Relaxed structures: Fm-3m Ag(111) on Fm-3m Rb2O(111)

19 cells of Ag(111) on 7 of Rb2O(111), with [2-53] along [2-31]; the film is strained by −0.3% and −0.3% in the plane and +0.4% along its normal. The learned potential PET-MAD placed the film on the substrate, for up to three pairs of terminations. DFT then relaxed up to 6 Å on each side of the interface, with the rest of the substrate held and the rest of the film rigid, and the same atoms of each slab alone.

The interface (Ag95O35Rb70), relaxed in r2SCAN+rVV10:
200
Lattice="-2.3708 12.3193 0 -9.4834 -8.2129 0 0 0 44.8" pbc="T T F"
Rb -9.478 -2.742 7.066
Rb -4.736 -2.742 7.066
Rb -7.107 1.365 7.066
Rb -2.366 1.365 7.066
Rb -9.478 5.471 7.066
Rb -4.736 5.471 7.066
Rb -2.366 9.578 7.066
O -9.49 -5.475 8.235
O -7.119 -1.369 8.235
O -2.377 -1.369 8.235
O -9.49 2.737 8.235
O -4.748 2.737 8.235
O -7.119 6.844 8.235
O -2.377 6.844 8.235
Rb -7.11 -4.108 9.183
Rb -9.48 -0.002 9.183
Rb -4.739 -0.002 9.183
Rb -11.851 4.105 9.183
Rb -7.11 4.105 9.183
Rb -2.368 4.105 9.183
Rb -4.739 8.211 9.183
Rb -9.483 -5.476 11.148
Rb -7.112 -1.37 11.148
Rb -2.371 -1.37 11.148
Rb -9.483 2.737 11.148
Rb -4.742 2.737 11.148
Rb -7.112 6.843 11.148
Rb -2.371 6.843 11.148
O -7.113 -4.106 12.13
O -9.483 0 12.13
O -4.742 0 12.13
O 0 0 12.13
O -7.113 4.106 12.13
O -2.371 4.106 12.13
O -4.742 8.213 12.13
Rb -9.483 -2.738 13.097
Rb -4.742 -2.738 13.097
Rb -7.113 1.369 13.097
Rb -2.371 1.369 13.097
Rb -9.483 5.475 13.097
Rb -4.742 5.475 13.097
Rb -2.371 9.582 13.097
Rb -7.113 -4.106 15.033
Rb -9.483 0 15.033
Rb -4.742 0 15.033
Rb 0 0 15.033
Rb -7.113 4.106 15.033
Rb -2.371 4.106 15.033
Rb -4.742 8.213 15.033
O -9.483 -2.738 16.001
O -4.742 -2.738 16.001
O -7.113 1.369 16.001
O -2.371 1.369 16.001
O -9.483 5.475 16.001
O -4.742 5.475 16.001
O -2.371 9.582 16.001
Rb -9.483 -5.475 16.969
Rb -7.113 -1.369 16.969
Rb -2.371 -1.369 16.969
Rb -9.483 2.738 16.969
Rb -4.742 2.738 16.969
Rb -7.113 6.844 16.969
Rb -2.371 6.844 16.969
Rb -9.483 -2.738 18.905
Rb -4.742 -2.738 18.905
Rb -7.113 1.369 18.905
Rb -2.371 1.369 18.905
Rb -9.483 5.475 18.905
Rb -4.742 5.475 18.905
Rb -2.371 9.582 18.905
O -9.483 -5.475 19.873
O -7.113 -1.369 19.873
O -2.371 -1.369 19.873
O -9.483 2.738 19.873
O -4.742 2.738 19.873
O -7.113 6.844 19.873
O -2.371 6.844 19.873
Rb -7.112 -4.108 20.888
Rb -9.49 0.003 20.891
Rb -4.741 0.002 20.882
Rb -11.843 4.099 20.888
Rb -7.12 4.107 20.891
Rb -2.375 4.114 20.889
Rb -4.732 8.213 20.894
Rb -9.489 -5.476 22.881
Rb -7.108 -1.367 22.881
Rb -2.375 -1.348 22.891
Rb -9.477 2.737 22.926
Rb -4.749 2.736 22.887
Rb -2.365 6.842 22.929
Rb -7.109 6.854 22.9
O -9.483 -8.206 23.669
O -7.118 -4.103 23.67
O -9.473 -0.002 23.679
O -4.748 0.008 23.674
O -7.108 4.119 23.676
O -2.377 4.1 23.667
O -4.741 8.232 23.676
Rb -9.448 -2.743 24.995
Rb -4.737 -2.723 24.989
Rb -7.106 1.358 24.997
Rb -2.375 1.401 24.993
Rb -9.491 5.497 24.992
Rb -4.758 5.457 24.992
Rb -2.403 9.6 24.993
Ag -4.98 -0.433 28.245
Ag -9.843 0.645 28.25
Ag -8.978 -6.916 28.27
Ag -8.347 -4.115 28.271
Ag -5.612 -3.247 28.312
Ag -2.852 -2.38 28.271
Ag -10.477 -2.157 28.308
Ag -7.722 -1.3 28.264
Ag -2.237 0.421 28.315
Ag -7.101 1.511 28.348
Ag -4.359 2.375 28.267
Ag -1.609 3.242 28.261
Ag -9.222 3.451 28.265
Ag -6.48 4.317 28.25
Ag -3.724 5.18 28.311
Ag -8.59 6.268 28.308
Ag -5.856 7.134 28.267
Ag -3.112 7.988 28.275
Ag -2.483 10.813 28.302
Ag -7.832 -5.697 30.637
Ag -9.953 -3.754 30.634
Ag -7.215 -2.888 30.639
Ag -4.459 -2.019 30.631
Ag -1.717 -1.163 30.647
Ag -9.325 -0.937 30.632
Ag -6.578 -0.087 30.639
Ag -3.846 0.787 30.634
Ag -1.092 1.653 30.636
Ag -8.715 1.867 30.643
Ag -5.955 2.74 30.641
Ag -3.21 3.591 30.635
Ag -10.824 3.818 30.635
Ag -8.079 4.67 30.631
Ag -5.341 5.542 30.631
Ag -2.593 6.408 30.648
Ag -7.453 7.488 30.645
Ag -4.713 8.351 30.631
Ag -1.964 9.212 30.629
Ag -9.423 -5.344 32.975
Ag -6.678 -4.479 32.975
Ag -8.799 -2.534 32.975
Ag -6.054 -1.67 32.975
Ag -3.309 -0.805 32.975
Ag -10.921 -0.589 32.975
Ag -0.564 0.059 32.975
Ag -8.175 0.276 32.975
Ag -5.43 1.14 32.975
Ag -2.685 2.005 32.975
Ag -10.297 2.221 32.975
Ag -7.551 3.085 32.975
Ag -4.806 3.95 32.975
Ag -2.061 4.814 32.975
Ag -9.673 5.03 32.975
Ag -6.928 5.895 32.975
Ag -4.182 6.76 32.975
Ag -6.304 8.705 32.975
Ag -3.558 9.569 32.975
Ag -8.92 -6.929 35.333
Ag -8.296 -4.12 35.333
Ag -5.551 -3.255 35.333
Ag -2.805 -2.391 35.333
Ag -10.417 -2.175 35.333
Ag -7.672 -1.31 35.333
Ag -4.927 -0.446 35.333
Ag -2.182 0.419 35.333
Ag -9.793 0.635 35.333
Ag -7.048 1.5 35.333
Ag -4.303 2.364 35.333
Ag -1.558 3.229 35.333
Ag -9.169 3.445 35.333
Ag -6.424 4.309 35.333
Ag -3.679 5.174 35.333
Ag -8.546 6.254 35.333
Ag -5.8 7.119 35.333
Ag -3.055 7.983 35.333
Ag -2.431 10.793 35.333
Ag -7.799 -5.703 37.7
Ag -9.92 -3.758 37.7
Ag -7.175 -2.894 37.7
Ag -4.43 -2.029 37.7
Ag -1.685 -1.165 37.7
Ag -9.296 -0.948 37.7
Ag -6.551 -0.084 37.7
Ag -3.806 0.781 37.7
Ag -1.061 1.645 37.7
Ag -8.672 1.861 37.7
Ag -5.927 2.726 37.7
Ag -3.182 3.59 37.7
Ag -10.794 3.806 37.7
Ag -8.048 4.671 37.7
Ag -5.303 5.535 37.7
Ag -2.558 6.4 37.7
Ag -7.425 7.481 37.7
Ag -4.679 8.345 37.7
Ag -1.934 9.21 37.7

The strained slab of Fm-3m Ag(111) alone (Ag95), relaxed in r2SCAN+rVV10:
95
Lattice="-2.3708 12.3193 0 -9.4834 -8.2129 0 0 0 23.04" pbc="T T F"
Ag -8.985 -6.914 6.833
Ag -8.361 -4.104 6.833
Ag -5.615 -3.24 6.833
Ag -2.87 -2.375 6.833
Ag -10.482 -2.159 6.833
Ag -7.737 -1.295 6.834
Ag -4.992 -0.43 6.833
Ag -2.247 0.435 6.833
Ag -9.858 0.651 6.833
Ag -7.113 1.516 6.833
Ag -4.368 2.38 6.833
Ag -1.623 3.244 6.833
Ag -9.234 3.461 6.833
Ag -6.489 4.325 6.833
Ag -3.744 5.189 6.832
Ag -8.61 6.27 6.833
Ag -5.865 7.135 6.833
Ag -3.12 8 6.833
Ag -2.496 10.809 6.833
Ag -7.854 -5.689 9.18
Ag -9.976 -3.744 9.18
Ag -7.23 -2.88 9.18
Ag -4.486 -2.015 9.18
Ag -1.74 -1.15 9.18
Ag -9.352 -0.934 9.18
Ag -6.607 -0.07 9.18
Ag -3.862 0.795 9.18
Ag -1.116 1.659 9.18
Ag -8.728 1.875 9.18
Ag -5.982 2.74 9.18
Ag -3.237 3.604 9.18
Ag -10.849 3.82 9.18
Ag -8.103 4.685 9.18
Ag -5.358 5.55 9.18
Ag -2.615 6.414 9.179
Ag -7.48 7.495 9.18
Ag -4.735 8.36 9.18
Ag -1.99 9.223 9.18
Ag -9.465 -5.332 11.521
Ag -6.72 -4.468 11.521
Ag -8.841 -2.523 11.521
Ag -6.096 -1.658 11.521
Ag -3.351 -0.793 11.521
Ag -0.606 0.071 11.521
Ag -8.218 0.287 11.521
Ag -5.472 1.152 11.521
Ag -2.727 2.016 11.521
Ag -10.339 2.232 11.521
Ag -7.594 3.097 11.521
Ag -4.848 3.961 11.521
Ag -2.103 4.826 11.521
Ag -9.715 5.042 11.521
Ag -6.97 5.907 11.521
Ag -4.224 6.771 11.521
Ag -1.479 7.636 11.521
Ag -6.346 8.716 11.521
Ag -3.601 9.581 11.521
Ag -8.962 -6.918 13.879
Ag -8.338 -4.108 13.879
Ag -5.593 -3.244 13.879
Ag -2.848 -2.379 13.879
Ag -10.459 -2.163 13.879
Ag -7.714 -1.299 13.879
Ag -4.969 -0.434 13.879
Ag -2.224 0.43 13.879
Ag -9.835 0.647 13.879
Ag -7.09 1.511 13.879
Ag -4.345 2.376 13.879
Ag -1.6 3.24 13.879
Ag -9.212 3.456 13.879
Ag -6.466 4.321 13.879
Ag -3.721 5.185 13.879
Ag -8.588 6.266 13.879
Ag -5.842 7.13 13.879
Ag -3.097 7.995 13.879
Ag -2.473 10.805 13.879
Ag -7.841 -5.692 16.246
Ag -9.962 -3.747 16.246
Ag -7.217 -2.882 16.246
Ag -4.472 -2.018 16.246
Ag -1.727 -1.153 16.246
Ag -9.338 -0.937 16.246
Ag -6.593 -0.073 16.246
Ag -3.848 0.792 16.246
Ag -1.103 1.657 16.246
Ag -8.715 1.873 16.246
Ag -5.969 2.737 16.246
Ag -3.224 3.602 16.246
Ag -10.836 3.818 16.246
Ag -8.091 4.682 16.246
Ag -5.346 5.547 16.246
Ag -2.6 6.411 16.246
Ag -7.467 7.492 16.246
Ag -4.722 8.357 16.246
Ag -1.976 9.221 16.246
